Relaxed surfaces of ZrTi2Mn3 (R3m)

Miller indices refer to the conventional cell with roughly a = 5.3 Å, c = 12.3 Å. A slab's termination, or an adsorbate's site, needn't be the most stable one. Unless it was free, the lattice is the bulk crystal's, which may come from another functional.

A (10-11) slab (9 Mn, 6 Ti and 3 Zr atoms, net moment 15.6 μB), relaxed in r2SCAN with the first 6 atoms held:
18
Lattice="5.2731 0 0 -2.6365 4.3368 0 0 0 26.2255" pbc="T T F"
Ti 0 1.143 11.781
Mn -1.321 3.304 11.776
Mn 1.321 3.304 11.776
Zr 2.637 1.116 13.396
Mn 0 2.501 13.919
Ti 2.637 3.926 14.449
Ti 2.637 2.838 7.257
Mn 1.347 0.676 7.651
Mn 3.926 0.676 7.651
Zr 0 2.744 9.084
Mn 2.637 4.024 9.622
Ti 2.637 1.194 10.178
Ti 0 3.915 16.023
Mn 1.296 1.704 16.069
Mn 3.977 1.704 16.069
Zr 2.637 3.809 17.597
Mn 2.637 0.901 18.306
Ti 0 2.297 18.39

A (10-11) slab (9 Mn, 6 Ti and 3 Zr atoms, net moment 15.8 μB), relaxed in r2SCAN with the first 6 atoms held:
18
Lattice="5.2731 0 0 -2.6365 4.3368 0 0 0 26.2124" pbc="T T F"
Zr 0 2.719 11.776
Mn 2.637 4.103 12.299
Ti 2.637 1.192 12.829
Ti 0 1.143 14.436
Mn -1.321 3.304 14.432
Mn 1.321 3.304 14.432
Zr 2.637 4.283 7.674
Mn 2.637 1.29 7.938
Ti 0 2.763 8.683
Mn 1.299 0.529 10.12
Mn 3.974 0.529 10.12
Ti 2.637 2.667 10.199
Zr 2.637 1.101 16.036
Mn 0 2.593 16.601
Ti 2.637 3.898 17.169
Mn 1.334 1.614 18.578
Mn 3.939 1.614 18.578
Ti 0 3.792 18.962

A (0001) slab (18 Mn, 12 Ti and 6 Zr atoms, net moment 25.9 μB), relaxed in r2SCAN with the first 14 atoms held:
36
Lattice="5.2731 0 0 0 9.1332 0 0 0 27.1827" pbc="T T F"
Ti 0 3.044 11.561
Ti 2.637 7.611 11.561
Zr 0 0 12.103
Zr 2.637 4.567 12.103
Mn 2.637 0.003 13.583
Mn 1.321 2.282 13.583
Mn 3.952 2.282 13.583
Mn 0 4.57 13.583
Mn 1.315 6.848 13.583
Mn 3.958 6.848 13.583
Ti 0 0 15.104
Ti 2.637 4.567 15.104
Ti 2.637 1.522 15.622
Ti 0 6.089 15.622
Ti 0 9.124 7.55
Zr 2.637 1.551 8.202
Zr 0 6.057 8.243
Mn 1.34 3.812 9.52
Mn 3.933 3.812 9.52
Mn 2.637 6.078 9.484
Mn 0 1.493 9.568
Mn 1.298 8.377 9.559
Mn 3.975 8.377 9.559
Ti 2.637 1.514 11.03
Ti 0 6.097 11.033
Zr 2.637 7.609 16.138
Zr 0 3.048 16.174
Mn 1.299 0.745 17.626
Mn 3.974 0.745 17.626
Mn 0 7.633 17.586
Mn 2.637 3.042 17.696
Mn 1.334 5.329 17.701
Mn 3.939 5.329 17.701
Ti 0 2.874 18.925
Ti 2.637 7.716 18.922
Ti 0 9.027 19.623

A (01-12) slab (9 Mn, 6 Ti and 3 Zr atoms, net moment 16 μB), relaxed in r2SCAN with the first 6 atoms held:
18
Lattice="5.2731 0 0 0 5.0754 0 0 0 25.0234" pbc="T T F"
Zr 2.637 2.324 11.154
Ti 0 0.976 12.046
Mn 0 3.509 12.039
Ti 2.637 4.724 12.953
Mn 1.321 2.137 13.87
Mn 3.952 2.137 13.87
Zr 0 0.099 7.783
Ti 2.637 3.69 8.318
Mn 2.637 1.162 8.424
Ti 0 2.483 9.457
Mn 1.33 4.861 10.195
Mn 3.943 4.861 10.195
Zr 0 4.603 14.769
Mn 2.637 0.591 15.479
Ti 2.637 3.082 16.013
Ti 0 1.958 16.442
Mn 1.272 4.708 17.499
Mn 4.001 4.708 17.499

A (11-20) slab (30 Mn, 20 Ti and 10 Zr atoms, net moment 50.7 μB), relaxed in r2SCAN:
60
Lattice="9.1332 0 0 -3.0444 8.1218 0 0 0 28.1886" pbc="T T F"
Mn 1.032 2.444 7.482
Mn 5.122 2.712 7.503
Ti 6.242 0.431 8.576
Ti -0.241 4.702 8.555
Mn 7.619 2.541 8.864
Zr 2.994 4.153 8.924
Zr -2.888 8.091 8.932
Ti 3.113 1.173 9.03
Mn 1.443 6.677 9.007
Ti 5.97 5.045 9.08
Mn 5.329 2.535 10.115
Mn 0.785 2.692 10.105
Mn -0.833 6.586 10.135
Mn 3.86 6.731 10.122
Ti 7.637 1.051 11.428
Ti 1.5 5.144 11.45
Zr 4.594 0.039 11.462
Ti 1.569 0.567 11.542
Mn 3.045 2.607 11.456
Zr -1.524 4.078 11.452
Ti 4.535 4.635 11.531
Mn 6.081 6.667 11.461
Mn 0.747 2.617 12.764
Mn 5.332 2.583 12.782
Mn -0.759 6.621 12.773
Mn 3.797 6.69 12.772
Zr 0 0 14.094
Ti 6.116 0.557 14.094
Ti 3.061 1.076 14.094
Mn 7.609 2.593 14.094
Zr 3.032 4.079 14.094
Ti -0.013 4.624 14.094
Ti 6.089 5.137 14.094
Mn 1.517 6.664 14.094
Mn 0.747 2.617 15.425
Mn 5.332 2.583 15.407
Mn -0.759 6.621 15.416
Mn 3.797 6.69 15.417
Ti 1.569 0.567 16.647
Zr 4.594 0.039 16.727
Mn 3.045 2.607 16.732
Zr -1.524 4.078 16.737
Ti 4.535 4.635 16.658
Ti 1.5 5.144 16.739
Mn 6.081 6.667 16.728
Ti 7.637 1.051 16.76
Mn 5.329 2.535 18.074
Mn 0.785 2.692 18.083
Mn -0.833 6.586 18.054
Mn 3.86 6.731 18.067
Ti 5.97 5.045 19.109
Ti 3.113 1.173 19.159
Mn 1.443 6.677 19.181
Mn 7.619 2.541 19.324
Zr 2.994 4.153 19.264
Zr -2.888 8.091 19.256
Ti 6.242 0.431 19.612
Ti -0.241 4.702 19.633
Mn 1.032 2.444 20.707
Mn 5.122 2.712 20.686

A (11-23) slab (15 Mn, 10 Ti and 5 Zr atoms, net moment 25.9 μB), relaxed in r2SCAN with the first 11 atoms held:
30
Lattice="5.0754 0 0 2.7392 8.7128 0 0 0 25.2511" pbc="T T F"
Mn 2.939 1.468 10.82
Mn 4.305 5.825 10.815
Ti 6.838 5.828 10.822
Zr 5.491 3.061 11.117
Mn 5.678 7.792 11.923
Ti 3.091 3.815 12.751
Ti 1.763 1.041 13.033
Mn 4.305 1.038 13.026
Mn 5.678 5.394 13.031
Zr 3.155 6.986 13.328
Mn 5.678 3.005 14.134
Mn 2.925 8.615 7.607
Ti 3.92 2.117 8.365
Mn 2.97 6.168 8.524
Ti 5.468 4.684 8.609
Mn 1.366 1.929 8.749
Zr 5.474 7.882 8.948
Mn 2.934 3.847 9.802
Ti 3.061 8.614 10.537
Ti 5.836 7.732 14.998
Mn 0.534 0.628 15.304
Mn 1.878 4.974 15.309
Ti 4.442 4.987 15.264
Zr 3.179 2.186 15.483
Mn 3.252 6.966 16.377
Ti 5.82 2.949 16.891
Mn 2.125 0.227 17.317
Mn 3.273 4.359 17.506
Zr 5.846 6.119 17.596
Ti 4.658 0.208 17.696

A (10-14) slab (15 Mn, 10 Ti and 5 Zr atoms, net moment 25.6 μB), relaxed in r2SCAN with the first 12 atoms held:
30
Lattice="5.2731 0 0 0 7.3188 0 0 0 26.4111" pbc="T T F"
Mn 2.637 0.53 11.304
Ti 0 4.197 11.31
Ti 0 1.376 12.568
Zr 2.637 3.231 12.606
Mn 1.321 5.953 12.569
Mn 3.952 5.953 12.569
Ti 2.637 0.398 13.843
Mn 0 4.049 13.838
Mn 1.315 2.154 15.102
Mn 3.958 2.154 15.102
Ti 2.637 4.896 15.101
Zr 0 6.751 15.139
Mn 1.316 6.234 7.551
Mn 3.957 6.234 7.551
Zr 2.637 3.519 7.66
Ti 0 1.758 7.821
Ti 2.637 0.762 8.724
Mn 0 4.29 8.754
Mn 1.319 2.424 10.048
Mn 3.954 2.424 10.048
Ti 2.637 5.177 10.023
Zr 0 7.04 10.073
Ti 0 3.879 16.426
Mn 2.637 0.339 16.492
Ti 0 1.048 17.505
Zr 2.637 2.977 17.565
Mn 1.333 5.704 17.61
Mn 3.94 5.704 17.61
Ti 2.637 0.359 18.904
Mn 0 3.444 18.949

A (02-21) slab (15 Mn, 10 Ti and 5 Zr atoms, net moment 26.2 μB), relaxed in r2SCAN with the first 11 atoms held:
30
Lattice="5.2731 0 0 -2.6365 8.2632 0 0 0 25.3776" pbc="T T F"
Mn 0 0.598 10.861
Mn -1.321 4.729 10.866
Mn 1.321 4.729 10.866
Ti 2.637 2.092 11.145
Ti 2.637 6.593 11.988
Zr 0 2.854 12.836
Mn 1.321 0.177 13.111
Mn 3.952 0.177 13.111
Mn 2.637 4.309 13.106
Ti 0 5.803 13.389
Ti 2.637 2.041 14.233
Ti 0 7.247 7.512
Zr 2.637 3.776 8.461
Mn 1.352 0.957 8.64
Mn 3.921 0.957 8.64
Mn 0 5.225 8.654
Ti 2.637 6.653 8.988
Ti 0 2.903 9.706
Zr 0 7.387 10.6
Zr 2.637 6.547 15.072
Mn 1.313 3.92 15.376
Mn 3.96 3.92 15.376
Mn 0 8.023 15.357
Ti 0 1.263 15.627
Ti 0 5.726 16.638
Zr 2.637 2.033 17.143
Mn 0 3.207 17.622
Ti 2.637 4.934 17.581
Mn -1.36 7.734 17.565
Mn 1.36 7.734 17.565

A (01-15) slab (15 Mn, 10 Ti and 5 Zr atoms, net moment 24.6 μB), relaxed in r2SCAN with the first 12 atoms held:
30
Lattice="5.2731 0 0 2.6365 8.6266 0 0 0 24.942" pbc="T T F"
Zr 2.637 5.159 10.496
Ti 5.273 3.56 10.734
Mn 3.958 7.868 10.727
Mn 6.588 7.868 10.727
Ti 2.637 1.974 10.993
Mn 5.273 5.858 11.799
Zr 5.273 1.13 12.645
Mn 1.321 3.839 12.877
Mn 3.952 3.839 12.877
Ti 5.273 8.158 12.883
Ti 2.637 6.571 13.143
Mn 2.637 1.829 13.949
Mn 2.637 5.338 7.62
Zr 2.637 0.6 8.466
Ti 2.637 7.732 8.528
Mn 1.341 3.261 8.582
Mn 3.932 3.261 8.582
Ti 5.273 6.005 8.984
Mn 5.273 1.256 9.748
Zr 5.273 5.703 14.718
Ti 2.637 4.102 15.038
Mn 3.941 8.466 15.092
Mn 6.605 8.466 15.092
Ti 5.273 2.515 15.24
Mn 2.637 6.435 16.023
Zr 2.637 1.667 16.708
Ti 5.273 7.186 17.106
Mn 3.994 4.39 17.161
Mn 6.552 4.39 17.161
Ti 5.273 0.033 17.276

A (21-31) slab (21 Mn, 14 Ti and 7 Zr atoms, net moment 37.2 μB), relaxed in r2SCAN with the first 16 atoms held:
42
Lattice="5.0754 0 0 -3.1423 11.2741 0 0 0 26.7468" pbc="T T F"
Mn -0.199 1.706 11.562
Ti -1.763 7.347 11.56
Mn 0.77 7.339 11.558
Zr 1.92 10.032 12.206
Mn 2.137 5.26 12.411
Ti 2.388 0.507 12.627
Ti 0.976 3.178 13.269
Mn 3.509 3.17 13.267
Mn -0.603 8.811 13.271
Zr -0.416 5.863 13.915
Mn -0.199 1.091 14.12
Ti 1.985 7.612 14.336
Mn 2.137 4.642 14.98
Mn -1.969 10.275 14.976
Ti 0.573 10.283 14.978
Zr 2.324 1.694 15.624
Ti 2.271 1.836 7.866
Ti 1.15 4.65 7.964
Mn -0.881 9.981 8.062
Mn 3.631 4.4 8.356
Zr -0.527 7.098 8.876
Mn -0.023 2.472 9.042
Ti 1.897 8.756 9.396
Ti 3.98 0.167 9.461
Mn 2.061 5.93 9.822
Mn 1.405 0.393 9.971
Zr 2.385 2.981 10.513
Mn -0.552 9.455 10.68
Ti -0.284 4.718 10.908
Mn -0.633 8.182 15.85
Ti -0.333 3.442 16.09
Mn -0.077 0.457 16.735
Mn 0.651 6.046 16.695
Ti 3.229 6.124 16.841
Zr 1.897 8.804 17.234
Mn 2.084 3.92 17.515
Ti -0.781 10.613 17.614
Mn 3.667 1.955 18.253
Mn -0.601 7.873 18.52
Ti 1.126 1.896 18.688
Zr -0.527 4.519 18.844
Mn 1.567 10.857 19.233

A (12-32) slab (21 Mn, 14 Ti and 7 Zr atoms, net moment 36.2 μB), relaxed in r2SCAN with the first 15 atoms held:
42
Lattice="7.3188 0 0 4.0787 8.0457 0 0 0 26.2124" pbc="T T F"
Mn 4.609 2.97 11.238
Mn 10.312 6.994 11.234
Zr 7.31 1.74 11.664
Ti 4.476 0.571 12.07
Mn 6.512 4.602 12.07
Ti 5.735 7.428 12.482
Mn 2.713 2.206 12.895
Mn 8.408 6.227 12.898
Zr 3.79 4.998 13.325
Ti 8.275 3.829 13.73
Mn 10.312 7.86 13.73
Ti 5.455 2.64 14.143
Mn 0.809 1.44 14.559
Mn 6.512 5.464 14.555
Zr 3.511 0.21 14.985
Ti 5.658 5.723 7.887
Mn 3.066 0.263 7.961
Mn 8.413 4.544 8.04
Ti 8.122 1.92 8.461
Zr 3.807 3.233 8.459
Mn 10.313 6.247 8.664
Ti 5.44 0.919 9.419
Mn 6.509 3.644 9.553
Mn 4.951 7.779 9.618
Zr 7.606 6.509 10.053
Mn 2.674 1.456 10.327
Ti 4.756 5.359 10.417
Ti 9.256 4.136 10.81
Mn 2.733 3.007 15.433
Ti 4.758 7.076 15.359
Ti 9.233 5.875 15.814
Mn 4.57 4.691 16.224
Mn 6.258 0.684 16.259
Zr 7.235 3.471 16.61
Mn 6.541 6.411 16.974
Ti 1.687 1.125 17.263
Ti 4.396 2.303 17.266
Mn 2.459 4.099 17.819
Mn 8.557 7.786 17.878
Zr 3.96 6.621 18.207
Mn 6.595 1.478 18.739
Ti 7.664 5.423 18.749

A (20-25) slab (21 Mn, 14 Ti and 7 Zr atoms, net moment 36.9 μB), relaxed in r2SCAN with the first 14 atoms held:
42
Lattice="5.2731 0 0 -2.6365 11.1306 0 0 0 26.0375" pbc="T T F"
Zr 0 8.878 11.488
Ti 2.637 2.396 11.672
Ti 2.637 7.063 11.873
Mn 1.315 4.393 12.498
Mn 3.958 4.393 12.498
Mn 2.637 9.955 12.502
Zr 0 1.751 13.154
Ti 0 6.4 13.338
Ti 0 11.067 13.539
Mn 2.637 2.829 14.168
Mn -1.321 8.397 14.164
Mn 1.321 8.397 14.164
Zr 2.637 5.755 14.82
Ti 2.637 10.404 15.004
Mn 2.637 9.068 7.441
Mn 1.271 3.465 7.613
Mn 4.002 3.465 7.613
Ti 0 5.756 8.059
Zr 0 0.893 8.24
Ti 0 10.188 8.719
Mn 2.637 1.884 9.176
Mn -1.314 7.541 9.325
Mn 1.314 7.541 9.325
Zr 2.637 4.876 9.715
Ti 2.637 9.587 9.944
Ti 0 3.019 10.207
Mn 0 5.796 10.724
Mn 1.324 0.379 10.849
Mn 3.949 0.379 10.849
Ti 0 3.942 15.241
Mn 1.314 1.297 15.875
Mn 3.959 1.297 15.875
Mn 0 6.931 15.926
Zr 0 9.785 16.342
Ti 2.637 3.318 16.632
Ti 2.637 7.936 16.726
Mn 1.291 5.334 17.509
Mn 3.982 5.334 17.509
Mn 2.637 10.745 17.616
Zr 0 2.551 17.998
Ti 2.637 0.881 18.12
Ti 0 7.624 18.259

A (10-17) slab (21 Mn, 14 Ti and 7 Zr atoms, net moment 34.5 μB), relaxed in r2SCAN with the first 16 atoms held:
42
Lattice="5.2731 0 0 -2.6365 11.403 0 0 0 26.1774" pbc="T T F"
Zr 2.637 8.6 10.995
Ti 2.637 5.562 11.572
Mn -1.321 11.262 11.564
Mn 1.321 11.262 11.564
Ti 2.637 2.533 12.172
Mn 0 9.124 12.379
Zr 0 4.333 12.621
Ti 0 1.295 13.199
Mn -1.315 6.995 13.19
Mn 1.315 6.995 13.19
Ti 2.637 9.669 13.799
Mn 2.637 4.857 14.005
Zr 2.637 0.066 14.248
Mn 1.321 2.728 14.816
Mn 3.952 2.728 14.816
Ti 0 8.431 14.825
Mn 0 10.872 7.571
Zr 0 5.815 7.975
Ti 0 2.405 8.254
Mn -1.325 8.421 8.294
Mn 1.325 8.421 8.294
Mn 2.637 6.283 9.097
Ti 2.637 11.066 9.086
Zr 2.637 1.512 9.516
Mn 1.277 4.129 9.927
Mn 3.996 4.129 9.927
Ti 0 9.86 9.944
Ti 0 6.816 10.559
Mn 0 1.971 10.658
Ti 0 5.372 15.43
Mn 0 0.607 15.743
Zr 2.637 7.168 15.828
Ti 2.637 4.104 16.446
Mn -1.341 9.856 16.42
Mn 1.341 9.856 16.42
Ti 2.637 1.119 16.854
Zr 0 2.899 17.31
Mn 0 7.722 17.293
Mn 1.315 5.6 18.028
Mn 3.959 5.6 18.028
Ti 2.637 11.18 18.12
Ti 2.637 8.253 18.36
